Relaxed surfaces of Ca2PF (R-3m)

Miller indices refer to the conventional cell with roughly a = 4.0 Å, c = 16.9 Å. A slab's termination, or an adsorbate's site, needn't be the most stable one. Unless it was free, the lattice is the bulk crystal's, which may come from another functional.

A (10-11) slab (20 Ca, 10 F and 10 P atoms), relaxed in r2SCAN with the first 18 atoms held:
40
Lattice="4.0821 0 0 0 11.8093 0 0 0 32.3403" pbc="T T F"
P 2.041 0.706 12.706
P 0 6.61 12.706
Ca 0 2.375 13.569
Ca 2.041 8.28 13.569
F 2.041 4.011 14.438
F 0 9.915 14.438
Ca 0 5.646 15.308
Ca 2.041 11.55 15.308
P 0 1.411 16.17
P 2.041 7.316 16.17
Ca 2.041 3.081 17.033
Ca 0 8.985 17.033
F 0 4.716 17.902
F 2.041 10.621 17.902
Ca 0 0.447 18.772
Ca 2.041 6.351 18.772
P 2.041 2.117 19.634
P 0 8.021 19.634
Ca 0 3.301 7.958
P 0 0.508 8.935
Ca 2.041 10.277 8.935
P 2.041 4.8 9.031
F 0 8.819 8.972
Ca 0 6.692 9.765
Ca 2.041 1.89 10.297
F 2.041 9.652 11.154
F 0 3.472 11.66
Ca 0 10.862 11.798
Ca 2.041 4.79 12.089
Ca 2.041 9.842 20.251
Ca 0 3.769 20.542
F 0 11.159 20.68
F 2.041 4.979 21.186
Ca 2.041 0.932 22.043
Ca 0 7.94 22.575
P 2.041 9.831 23.309
P 0 2.314 23.405
Ca 2.041 4.354 23.405
F 0 5.813 23.369
Ca 0 11.33 24.382

A (10-11) slab (10 Ca, 5 F and 5 P atoms), relaxed in r2SCAN with the first 8 atoms held:
20
Lattice="4.0821 0 0 -2.041 5.9046 0 0 0 31.4707" pbc="T T F"
P 2.041 0.706 12.706
Ca 0 2.375 13.569
F 2.041 4.011 14.438
Ca 0 5.646 15.308
P 0 1.411 16.17
Ca 2.041 3.081 17.033
F 0 4.716 17.902
Ca 0 0.447 18.772
F 2.041 2.893 8.297
Ca 0 3.999 8.405
P 2.041 5.85 9.097
Ca 2.041 1.494 10.025
F 0 3.443 11.425
Ca 2.041 4.869 11.797
P 2.041 2.017 19.852
Ca 0 3.796 20.327
Ca 2.041 1.787 22.759
P 0 4.1 23.042
F 0 1.086 23.677
Ca 2.041 5.014 24.463

A (0001) slab (12 Ca, 6 F and 6 P atoms), relaxed in r2SCAN with the first 14 atoms held:
24
Lattice="4.0821 0 0 0 7.0703 0 0 0 32.3775" pbc="T T F"
Ca 0 0 11.867
Ca 2.041 3.535 11.867
F 0 2.357 13.296
F 2.041 5.892 13.296
Ca 2.041 1.178 14.725
Ca 0 4.714 14.725
P 0 0 16.189
P 2.041 3.535 16.189
Ca 0 2.357 17.653
Ca 2.041 5.892 17.653
F 2.041 1.178 19.082
F 0 4.714 19.082
Ca 0 0 20.511
Ca 2.041 3.535 20.511
F 0 0.175 7.869
Ca 2.041 6.134 8.843
Ca 0 2.147 9.019
P 0 4.693 10.26
P 2.041 1.196 10.54
P 2.041 5.875 21.837
P 0 2.377 22.118
Ca 0 4.924 23.359
Ca 2.041 0.937 23.534
F 0 6.896 24.508

A (10-17) slab (28 Ca, 14 F and 14 P atoms), relaxed in r2SCAN with the first 22 atoms held:
56
Lattice="8.1641 0 0 -2.041 10.0756 0 0 0 29.2303" pbc="T T F"
Ca 2.041 8.987 12.063
Ca 6.123 8.987 12.063
P 0 7.181 12.585
P 4.082 7.181 12.585
Ca 2.041 5.376 13.107
Ca 6.123 5.376 13.107
F 0 3.591 13.6
F 4.082 3.591 13.6
Ca 2.041 1.805 14.093
Ca 6.123 1.805 14.093
P 0 0 14.615
P 4.082 0 14.615
Ca 0 8.27 15.137
Ca 4.082 8.27 15.137
F 2.041 6.485 15.63
F 6.123 6.485 15.63
Ca 0 4.7 16.123
Ca 4.082 4.7 16.123
P 2.041 2.894 16.645
P 6.123 2.894 16.645
Ca 0 1.089 17.167
Ca 4.082 1.089 17.167
F 0.12 3.693 6.926
P 4.193 1.397 7.799
Ca 6.48 2.986 7.895
Ca 4.048 9.458 7.913
Ca 1.776 2.83 8.007
F 4.061 7.345 8.134
Ca 0.474 9.796 9.097
P -0.042 0.685 9.185
F 1.597 7.98 9.694
Ca 3.964 6.141 9.951
Ca 0.244 6.13 10.052
P 6.184 4.526 10.22
P 2.063 4.126 10.52
Ca 4.322 2.454 10.661
F 3.058 0.6 11.1
Ca -0.217 2.651 11.213
F 6.018 1.547 11.905
F 4.187 8.529 17.325
Ca 2.258 7.425 18.018
F -1.017 9.476 18.13
Ca 5.884 7.621 18.569
P -0.022 5.95 18.71
P 4.021 5.55 19.01
Ca 1.797 3.946 19.179
Ca 6.241 3.935 19.279
F 0.444 2.096 19.536
P 2.083 9.39 20.045
Ca 1.567 0.28 20.133
F 6.144 2.731 21.096
Ca 0.266 7.245 21.223
Ca 6.157 0.617 21.317
Ca 3.725 7.09 21.335
P 6.012 8.678 21.432
F 1.921 6.383 22.304

A (01-12) slab (10 Ca, 5 F and 5 P atoms), relaxed in r2SCAN with the first 10 atoms held:
20
Lattice="4.0821 0 0 0 6.2474 0 0 0 31.4032" pbc="T T F"
F 2.041 0.457 12.428
P 0 3.58 12.428
Ca 0 1.335 14.058
Ca 2.041 4.492 14.071
P 2.041 2.247 15.702
F 0 5.37 15.702
Ca 2.041 0.002 17.332
Ca 0 3.158 17.345
P 0 0.913 18.976
F 2.041 4.037 18.976
Ca 0 2.471 8.012
P 2.041 4.085 8.639
F 0 1.212 9.856
Ca 0 5.239 10.244
Ca 2.041 2.251 11.059
Ca 2.041 2.242 20.345
Ca 0 5.501 21.159
F 0 3.281 21.547
P 2.041 0.409 22.764
Ca 0 2.023 23.391
